Relaxed surfaces of Sn3S12Sc2Sb2 (C2/m)

Miller indices refer to the conventional cell with roughly a = 12.6 Å, b = 7.3 Å, c = 22.1 Å, beta = 111.5°. A slab's termination, or an adsorbate's site, needn't be the most stable one. Unless it was free, the lattice is the bulk crystal's, which may come from another functional.

A (001) slab (24 S, 4 Sb, 4 Sc and 6 Sn atoms), relaxed in r2SCAN+rVV10 with the first 14 atoms held:
38
Lattice="7.3645 0 0 -3.6441 6.3997 0 0 0 32.9218" pbc="T T F"
Sb 2.025 3.104 13.094
Sb 5.636 1.005 14.361
S 0.131 2.002 15.695
S 3.868 2.033 15.744
S 2.045 5.295 15.695
S -1.703 5.271 15.838
Sc -1.657 3.106 17.224
Sc 0.201 6.303 17.224
Sn -3.479 6.303 17.265
S 5.73 0.95 18.643
S 0.23 4.147 18.68
S 2.024 0.921 18.805
S 3.921 4.185 18.805
Sb -1.531 5.171 20.005
Sb -1.817 5.338 7.414
S -1.726 3.207 8.638
S 0.08 6.313 8.638
S 1.924 3.163 8.827
S -3.565 6.354 8.758
Sc 1.951 1.002 10.227
Sn 0.123 4.21 10.2
Sc 3.815 4.209 10.227
S -1.654 5.243 11.622
S 3.791 2.077 11.709
S 0.161 2.108 11.76
S 1.968 5.216 11.76
S -1.551 3.007 22.436
S 2.131 3.042 22.407
S -3.398 6.257 22.438
S 0.34 6.26 22.436
Sn 2.119 0.917 23.874
Sn 5.801 0.909 23.944
Sn 0.304 4.105 23.872
Sn 3.972 4.105 23.874
S -1.536 5.174 25.316
S 0.306 1.99 25.352
S 3.942 1.99 25.353
S 2.143 5.149 25.352

A (001) slab (24 S, 4 Sb, 4 Sc and 6 Sn atoms), relaxed in r2SCAN+rVV10:
38
Lattice="7.3645 0 0 -3.6441 6.3997 0 0 0 34.2028" pbc="T T F"
Sb 5.606 1.022 7.512
S 0.118 2.011 8.75
S 3.84 2.049 8.83
S 2.032 5.302 8.75
S -1.71 5.275 8.93
Sc -1.667 3.106 10.307
Sn -3.494 6.312 10.336
Sc 0.196 6.312 10.307
S 5.723 0.954 11.726
S 0.223 4.152 11.761
S 2.011 0.926 11.882
S 3.911 4.194 11.882
Sb -1.542 5.178 13.081
S -1.551 3.03 15.642
S 2.129 3.044 15.645
S -3.379 6.246 15.642
S 0.32 6.249 15.642
Sn 2.118 0.909 17.101
Sn 5.8 0.909 17.101
Sn 0.296 4.109 17.101
Sn 3.978 4.109 17.101
S 0.272 1.97 18.56
S 3.971 1.973 18.56
S -1.537 5.175 18.558
S 2.143 5.189 18.56
Sb 2.134 3.041 21.121
S 2.225 0.893 22.321
S 4.046 4.024 22.321
S 0.369 4.067 22.442
S 5.877 0.865 22.476
Sc 0.396 1.907 23.896
Sn 4.086 1.906 23.867
Sc 2.259 5.112 23.896
S 2.302 2.943 25.272
S -3.249 6.17 25.373
S -1.44 2.916 25.453
S 0.474 6.208 25.453
Sb 5.994 0.797 26.691
